Relaxed structures from a DFT study of these cases:
- Ga in place of one Mo atom 0.1 Å below the Mo/Si-terminated tetragonal MoSi2(110) surface
- Ga in place of one Mo atom 2.3 Å below the Mo/Si-terminated tetragonal MoSi2(110) surface
- Ga in place of one Mo atom 4.6 Å below the Mo/Si-terminated tetragonal MoSi2(110) surface

They can include metastable forms, forms that only their symmetry keeps from distorting, and reference structures, such as a clean host or a free molecule. Many lattices were held, and may come from another functional. Learned potentials proposed many of the starting structures, and made any amorphous part.

A slab (1 Ga, 17 Mo and 36 Si atoms), relaxed in rev-vdW-DF2 with the first 18 atoms held:
54
Lattice="7.8727 0 0 -3.9298 6.8142 0 0 0 24.9" pbc="T T F"
Si -0.647 1.121 5.5
Mo 1.969 1.136 5.5
Si 4.585 1.15 5.5
Mo -1.965 3.407 5.5
Si 0.651 3.421 5.5
Si 3.292 3.393 5.5
Si -3.283 5.693 5.5
Si -0.642 5.664 5.5
Mo 1.974 5.678 5.5
Mo 0 0 7.773
Si 2.616 0.014 7.773
Si -1.318 2.286 7.773
Si 1.322 2.257 7.773
Mo 3.938 2.271 7.773
Si -2.612 4.529 7.773
Mo 0.004 4.543 7.773
Si 2.62 4.557 7.773
Si 1.327 6.8 7.773
Si -0.645 1.123 10.046
Mo 1.968 1.135 10.045
Si 4.587 1.147 10.038
Mo -1.964 3.408 10.045
Si 0.65 3.419 10.046
Si 3.29 3.396 10.038
Si -3.281 5.693 10.046
Si -0.645 5.664 10.046
Mo 1.974 5.678 10.046
Mo 0.012 0.007 12.33
Si 2.621 0.01 12.314
Si 1.321 2.264 12.314
Mo 3.939 2.271 12.303
Si 6.556 2.279 12.314
Mo -0.008 4.536 12.33
Si 5.256 4.533 12.314
Si 2.621 4.556 12.317
Si 1.327 6.801 12.317
Si 4.592 1.139 14.545
Si 3.285 3.404 14.545
Si -0.644 1.126 14.612
Mo 1.99 1.148 14.595
Si 0.648 3.417 14.613
Mo 5.887 3.395 14.594
Si -3.278 5.693 14.612
Si -0.648 5.664 14.613
Mo 1.974 5.678 14.579
Mo 0 0 16.754
Mo 0.003 4.542 16.754
Si 1.232 2.218 16.897
Si -1.229 2.325 16.896
Ga 3.937 2.27 16.937
Si -2.533 4.586 16.896
Si 2.588 4.613 16.892
Si 1.359 6.743 16.893
Si -1.394 6.77 16.897

A slab (1 Ga, 17 Mo and 36 Si atoms), relaxed in rev-vdW-DF2 with the first 18 atoms held:
54
Lattice="7.8727 0 0 -3.9298 6.8142 0 0 0 24.9" pbc="T T F"
Si -0.647 1.121 5.5
Mo 1.969 1.136 5.5
Si 4.585 1.15 5.5
Mo -1.965 3.407 5.5
Si 0.651 3.421 5.5
Si 3.292 3.393 5.5
Si -3.283 5.693 5.5
Si -0.642 5.664 5.5
Mo 1.974 5.678 5.5
Mo 0 0 7.773
Si 2.616 0.014 7.773
Si -1.318 2.286 7.773
Si 1.322 2.257 7.773
Mo 3.938 2.271 7.773
Si -2.612 4.529 7.773
Mo 0.004 4.543 7.773
Si 2.62 4.557 7.773
Si 1.327 6.8 7.773
Mo 1.974 1.138 10.04
Si 4.594 1.148 10.04
Mo -1.965 3.407 10.025
Si 0.648 3.413 10.04
Si 3.294 3.401 10.04
Si -0.651 5.666 10.04
Mo 1.969 5.676 10.04
Si -0.648 1.124 10.069
Si -3.281 5.69 10.069
Mo 0 0 12.333
Si 5.253 0.007 12.313
Si 1.306 2.271 12.313
Mo 3.924 2.263 12.287
Si 2.637 4.543 12.313
Mo 0.019 4.551 12.287
Si -1.31 6.807 12.313
Si -1.336 2.317 12.356
Si -2.594 4.498 12.356
Mo 1.945 1.122 14.542
Mo 1.998 5.692 14.542
Si 4.539 1.123 14.596
Si 0.697 3.448 14.596
Si 3.245 3.366 14.596
Si -0.596 5.691 14.596
Si -0.634 1.098 14.659
Si -3.296 5.715 14.659
Ga -1.965 3.407 15.179
Mo 3.951 2.278 16.749
Mo -0.008 4.535 16.749
Mo 0 0 16.83
Si 2.609 0.023 16.894
Si 1.326 2.247 16.894
Si 2.616 4.567 16.894
Si 1.333 6.791 16.893
Si 6.588 2.227 17.46
Si -2.645 4.586 17.46

A slab (1 Ga, 17 Mo and 36 Si atoms), relaxed in rev-vdW-DF2 with the first 18 atoms held:
54
Lattice="7.8727 0 0 -3.9298 6.8142 0 0 0 24.9" pbc="T T F"
Si -0.647 1.121 5.5
Mo 1.969 1.136 5.5
Si 4.585 1.15 5.5
Mo -1.965 3.407 5.5
Si 0.651 3.421 5.5
Si 3.292 3.393 5.5
Si -3.283 5.693 5.5
Si -0.642 5.664 5.5
Mo 1.974 5.678 5.5
Mo 0 0 7.773
Si 2.616 0.014 7.773
Si -1.318 2.286 7.773
Si 1.322 2.257 7.773
Mo 3.938 2.271 7.773
Si -2.612 4.529 7.773
Mo 0.004 4.543 7.773
Si 2.62 4.557 7.773
Si 1.327 6.8 7.773
Mo 1.961 1.131 10.045
Si 7.213 1.13 10.047
Si 4.576 1.166 10.011
Mo -1.956 3.412 10.045
Si 0.664 3.413 10.047
Si 3.301 3.376 10.011
Si -0.643 5.679 10.047
Si 4.59 5.678 10.047
Mo 1.974 5.678 10.067
Si 1.266 2.226 12.331
Si -1.261 2.317 12.331
Si -2.556 4.562 12.331
Mo 0.021 4.552 12.322
Si -1.369 6.795 12.331
Mo 3.926 6.805 12.322
Si 2.601 4.59 12.356
Si 1.346 6.767 12.356
Ga 3.939 2.272 12.639
Mo 1.996 1.151 14.576
Mo 5.881 3.392 14.576
Mo 1.974 5.678 14.599
Si -0.642 1.129 14.658
Si 0.646 3.413 14.658
Si -3.274 5.693 14.658
Si -0.652 5.664 14.658
Si 4.609 1.108 14.867
Si 3.268 3.434 14.867
Mo 0.027 0.015 16.773
Mo -0.022 4.527 16.773
Mo 3.939 2.271 16.894
Si 2.598 0.023 16.981
Si 1.321 2.237 16.981
Si -1.317 2.306 16.981
Si -2.593 4.519 16.982
Si 2.592 4.606 17.019
Si 1.355 6.751 17.019
